Relaxed point defects in Cd3InCuS5 (C2)

Each is one defect in a periodic cell, named by the atoms that it adds and removes. Nearby atoms may have rearranged, and its site needn't be the most stable one. Unless it was free, the lattice is the bulk crystal's, which may come from another functional.

One Cu vacancy (Cd18Cu5In6S30), relaxed in r2SCAN:
59
Lattice="-1.5682 5.7182 8.0051 8.7952 -2.8591 8.0388 16.0223 17.1546 24.0828" pbc="T T T"
S 5.189 -1.43 5.207
S 2.707 1.522 6.756
Cd 4.851 2.807 7.352
S 6.785 1.314 7.8
Cd 2.412 5.61 8.733
S 4.518 4.37 9.292
Cu 6.447 0.011 9.658
S 2.036 7.161 10.836
In 4.106 2.873 11.155
S 5.999 7.079 11.523
Cd 8.04 2.933 11.993
S 10.013 1.348 12.581
Cd 5.766 5.834 13.685
S 7.752 4.355 14.058
Cu 9.564 5.706 14.414
S 11.483 4.381 14.803
Cd 7.214 2.88 16.038
Cd 7.233 8.616 16.078
S 9.244 7.022 16.272
Cd 11.181 8.485 16.775
S 13.322 7.229 17.324
S 6.673 10.077 18.007
Cd 8.703 5.799 18.381
Cd 8.651 11.468 18.354
S 10.841 10.013 18.879
In 12.908 11.432 19.227
In 12.926 5.718 19.251
Cd 16.754 5.742 20.072
S 8.425 12.778 20.56
In 10.356 8.582 20.915
In 10.33 14.282 20.905
S 12.409 12.872 21.249
S 12.42 7.168 21.26
Cd 14.554 14.364 21.742
Cd 14.574 8.683 21.767
S 16.575 7.219 22.093
S 9.912 15.809 22.806
Cd 12.108 11.32 23.365
S 14.014 9.876 23.836
S 13.996 15.61 23.836
Cd 15.972 11.416 24.057
S 18.046 9.908 24.331
Cu 13.674 14.273 25.684
S 15.487 12.934 26.054
Cd 17.488 14.359 26.418
S 19.62 12.864 26.927
S 13.259 15.643 27.536
Cd 15.238 17.206 28.093
S 17.236 15.648 28.616
In 19.155 17.161 28.937
S 15.006 18.669 30.114
Cu 16.793 14.301 30.486
Cu 16.816 20.019 30.485
Cd 20.852 14.22 31.39
S 16.452 21.34 32.334
Cd 18.414 17.087 32.813
S 20.561 15.816 33.37
S 24.278 15.806 34.105
S 22.036 18.508 35.605
